Relaxed structures from a DFT study of C on O's site in ZrO2 (P21/c); at a 4-fold site of O

They can include metastable forms, forms that only their symmetry keeps from distorting, and reference structures, such as a clean host or a free molecule. Many lattices were held, and may come from another functional. Learned potentials proposed many of the starting structures, and made any amorphous part.

A supercell with the defect (1 C, 47 O and 24 Zr atoms, charge -2), relaxed in r2SCAN:
72
Lattice="-6.0151 5.2249 5.2704 -6.0151 -5.2249 5.2704 3.43 0 10.5114" pbc="T T T"
O -3.513 0.878 3.462
Zr -1.708 -0.245 3.764
Zr -4.68 -2.835 4.178
Zr -4.67 2.386 4.157
O -3.055 -1.69 4.437
O -1.138 1.371 5.127
C -0.61 -1.258 5.337
O -5.772 3.968 5.344
O -5.8 -1.263 5.404
O -3.942 -3.512 6.039
O -3.935 1.762 6.092
Zr -2.145 -2.344 6.325
Zr -2.178 2.833 6.364
Zr -5.098 0.231 6.825
Zr 0.001 0.189 6.751
O -3.412 -0.883 7.1
O -6.664 -3.879 7.778
O -6.717 1.349 7.783
O -1.56 1.35 7.782
O -6.178 3.875 7.912
O -6.216 -1.349 8.027
O -1.074 -1.329 8.067
O -4.336 -4.346 8.691
O -4.375 0.839 8.716
O -9.508 0.876 8.704
O 0.798 0.869 8.745
Zr -7.769 -0.214 9.011
Zr -2.657 -0.212 9.003
Zr 2.521 -0.223 8.97
Zr -5.54 -2.846 9.428
Zr -5.598 2.479 9.458
O -8.969 -1.72 9.719
O -3.814 -1.744 9.729
O -3.751 3.452 9.676
O -7.136 1.215 10.426
O -1.946 1.256 10.415
O -6.615 -1.267 10.65
O -1.492 -1.284 10.67
O -4.78 -3.501 11.322
O -4.74 1.694 11.338
O 0.359 1.742 11.353
Zr -3.073 -2.399 11.634
Zr -3.053 2.83 11.615
Zr -11.119 0.224 12.04
Zr -5.971 0.233 12.048
Zr -0.811 0.207 12.072
O -9.373 -0.854 12.332
O 0.896 -0.905 12.326
O -4.21 4.352 12.341
O -4.258 -0.895 12.36
O -2.396 -3.889 13.03
O -2.408 1.34 13.035
O -7.519 1.348 13.053
O -7.051 -1.35 13.274
O -1.94 -1.344 13.278
O -1.889 3.871 13.255
O -5.211 0.879 13.978
Zr -8.633 -0.223 14.25
Zr -3.492 -0.222 14.267
Zr -6.405 -2.853 14.685
Zr -6.422 2.396 14.685
O -4.681 -1.74 14.976
O -4.675 3.476 14.959
O -2.862 -3.956 15.662
O -7.985 1.261 15.674
O -2.823 1.273 15.663
O -7.476 -1.267 15.903
O -5.652 1.73 16.594
Zr -3.918 -2.396 16.894
Zr -3.91 2.835 16.872
Zr -6.832 0.217 17.313
O -5.105 -0.877 17.594

A supercell with the defect (1 C, 47 O and 24 Zr atoms, charge -2), relaxed in HSE06:
72
Lattice="-6.0151 5.2249 5.2704 -6.0151 -5.2249 5.2704 3.43 0 10.5114" pbc="T T T"
O -3.503 0.899 3.44
Zr -1.715 -0.251 3.768
Zr -4.676 -2.839 4.182
Zr -4.667 2.386 4.157
O -3.072 -1.672 4.461
O -1.127 1.371 5.122
C -0.62 -1.261 5.342
O -5.812 -1.264 5.413
O -5.784 3.966 5.351
O -3.929 -3.538 6.019
O -3.923 1.743 6.069
Zr -2.15 -2.343 6.323
Zr -2.182 2.833 6.361
Zr 0.005 0.188 6.749
Zr -5.093 0.236 6.828
O -3.423 -0.902 7.12
O -6.654 -3.88 7.773
O -6.705 1.346 7.775
O -1.545 1.349 7.774
O -6.192 3.877 7.917
O -6.227 -1.347 8.036
O -1.085 -1.329 8.075
O -4.325 -4.327 8.671
O -9.497 0.896 8.682
O -4.359 0.862 8.691
O 0.813 0.889 8.722
Zr -7.773 -0.216 9.01
Zr -2.662 -0.214 9
Zr 2.518 -0.225 8.966
Zr -5.537 -2.849 9.431
Zr -5.599 2.481 9.464
O -8.98 -1.701 9.738
O -3.763 3.473 9.698
O -3.829 -1.722 9.751
O -7.122 1.214 10.417
O -1.934 1.258 10.405
O -6.628 -1.269 10.659
O -1.504 -1.285 10.678
O -4.768 -3.519 11.302
O -4.728 1.675 11.316
O 0.372 1.722 11.333
Zr -3.077 -2.396 11.633
Zr -3.056 2.832 11.61
Zr -11.118 0.224 12.044
Zr -5.967 0.235 12.048
Zr -0.807 0.21 12.075
O 0.882 -0.927 12.349
O -9.387 -0.876 12.354
O -4.27 -0.914 12.381
O -4.221 4.333 12.36
O -2.385 -3.891 13.022
O -7.507 1.345 13.045
O -2.396 1.339 13.026
O -7.064 -1.349 13.282
O -1.952 -1.343 13.287
O -1.9 3.874 13.26
O -5.198 0.899 13.956
Zr -8.636 -0.226 14.248
Zr -3.495 -0.223 14.268
Zr -6.398 -2.856 14.686
Zr -6.417 2.394 14.685
O -4.692 -1.721 14.998
O -4.687 3.497 14.98
O -2.849 -3.954 15.656
O -7.972 1.263 15.665
O -2.811 1.276 15.654
O -7.487 -1.268 15.91
O -5.639 1.71 16.572
Zr -3.921 -2.393 16.895
Zr -3.914 2.838 16.87
Zr -6.829 0.22 17.313
O -5.117 -0.896 17.615

A supercell with the defect (1 C, 47 O and 24 Zr atoms, charge -2), relaxed in PBEsol:
72
Lattice="-6.0151 5.2249 5.2704 -6.0151 -5.2249 5.2704 3.43 0 10.5114" pbc="T T T"
O -3.507 0.883 3.455
Zr -1.706 -0.252 3.764
Zr -4.679 -2.842 4.179
Zr -4.673 2.379 4.158
O -3.06 -1.682 4.448
O -1.138 1.367 5.129
C -0.606 -1.258 5.337
O -5.776 3.969 5.346
O -5.802 -1.262 5.404
O -3.934 -3.519 6.034
O -3.928 1.757 6.084
Zr -2.143 -2.339 6.322
Zr -2.175 2.84 6.364
Zr -5.097 0.238 6.824
Zr -0.002 0.199 6.752
O -3.415 -0.888 7.105
O -6.662 -3.879 7.778
O -6.713 1.349 7.782
O -1.557 1.352 7.782
O -6.182 3.875 7.914
O -6.217 -1.35 8.028
O -1.077 -1.33 8.064
O -4.33 -4.342 8.684
O -4.367 0.848 8.707
O -9.5 0.883 8.696
O 0.804 0.875 8.735
Zr -7.764 -0.224 9.011
Zr -2.656 -0.218 9
Zr 2.522 -0.228 8.97
Zr -5.541 -2.856 9.429
Zr -5.603 2.47 9.458
O -8.974 -1.714 9.726
O -3.821 -1.739 9.735
O -3.76 3.459 9.686
O -7.135 1.216 10.425
O -1.944 1.255 10.414
O -6.617 -1.266 10.651
O -1.495 -1.283 10.669
O -4.775 -3.506 11.315
O -4.736 1.689 11.331
O 0.367 1.734 11.345
Zr -3.072 -2.393 11.632
Zr -3.054 2.838 11.615
Zr -11.122 0.23 12.041
Zr -5.972 0.241 12.048
Zr -0.812 0.214 12.073
O -9.381 -0.862 12.341
O 0.888 -0.913 12.336
O -4.219 4.348 12.346
O -4.264 -0.902 12.368
O -2.393 -3.888 13.029
O -2.405 1.341 13.034
O -7.517 1.348 13.052
O -7.053 -1.35 13.275
O -1.942 -1.345 13.278
O -1.894 3.871 13.257
O -5.204 0.887 13.969
Zr -8.631 -0.232 14.251
Zr -3.49 -0.229 14.267
Zr -6.408 -2.859 14.688
Zr -6.425 2.388 14.684
O -4.688 -1.734 14.985
O -4.682 3.483 14.966
O -2.858 -3.955 15.661
O -7.982 1.26 15.673
O -2.82 1.273 15.662
O -7.48 -1.267 15.905
O -5.646 1.722 16.585
Zr -3.915 -2.388 16.893
Zr -3.909 2.842 16.871
Zr -6.834 0.224 17.314
O -5.112 -0.885 17.603

A supercell with the defect (1 C, 47 O and 24 Zr atoms, charge -2), relaxed in RPBE:
72
Lattice="-6.0151 5.2249 5.2704 -6.0151 -5.2249 5.2704 3.43 0 10.5114" pbc="T T T"
O -3.53 0.847 3.492
Zr -1.7 -0.248 3.764
Zr -4.682 -2.839 4.179
Zr -4.673 2.38 4.157
O -3.03 -1.722 4.403
O -1.15 1.361 5.133
C -0.597 -1.255 5.334
O -5.759 3.972 5.338
O -5.785 -1.259 5.397
O -3.961 -3.477 6.071
O -3.953 1.79 6.121
Zr -2.136 -2.34 6.321
Zr -2.177 2.835 6.364
Zr -5.102 0.234 6.827
Zr -0.004 0.19 6.751
O -3.395 -0.854 7.07
O -6.676 -3.876 7.785
O -6.73 1.356 7.791
O -1.573 1.353 7.788
O -6.164 3.873 7.91
O -6.203 -1.353 8.02
O -1.061 -1.332 8.057
O -4.352 -4.374 8.718
O -9.528 0.844 8.734
O -4.396 0.808 8.748
O 0.777 0.835 8.777
Zr -7.765 -0.217 9.01
Zr -2.656 -0.214 9.002
Zr 2.523 -0.226 8.969
Zr -5.541 -2.85 9.43
Zr -5.603 2.478 9.458
O -3.739 3.427 9.649
O -3.793 -1.777 9.698
O -8.951 -1.75 9.688
O -7.153 1.216 10.432
O -1.96 1.252 10.422
O -6.602 -1.263 10.643
O -1.479 -1.278 10.662
O -4.798 -3.472 11.352
O -4.758 1.722 11.37
O 0.339 1.775 11.384
Zr -3.069 -2.396 11.633
Zr -3.052 2.835 11.614
Zr -11.121 0.23 12.039
Zr -5.975 0.235 12.049
Zr -0.814 0.211 12.074
O -4.24 -0.866 12.331
O 0.917 -0.87 12.291
O -9.355 -0.826 12.302
O -4.195 4.381 12.311
O -2.409 -3.885 13.037
O -2.422 1.344 13.042
O -7.531 1.353 13.058
O -1.878 3.866 13.247
O -7.038 -1.355 13.267
O -1.927 -1.348 13.271
O -5.232 0.847 14.011
Zr -8.629 -0.227 14.25
Zr -3.489 -0.225 14.267
Zr -6.408 -2.857 14.687
Zr -6.425 2.394 14.687
O -4.662 -1.772 14.946
O -4.654 3.442 14.927
O -2.875 -3.961 15.668
O -7.997 1.256 15.681
O -2.835 1.269 15.671
O -7.464 -1.263 15.895
O -5.672 1.763 16.626
Zr -3.914 -2.393 16.893
Zr -3.907 2.839 16.871
Zr -6.836 0.22 17.313
O -5.084 -0.844 17.562
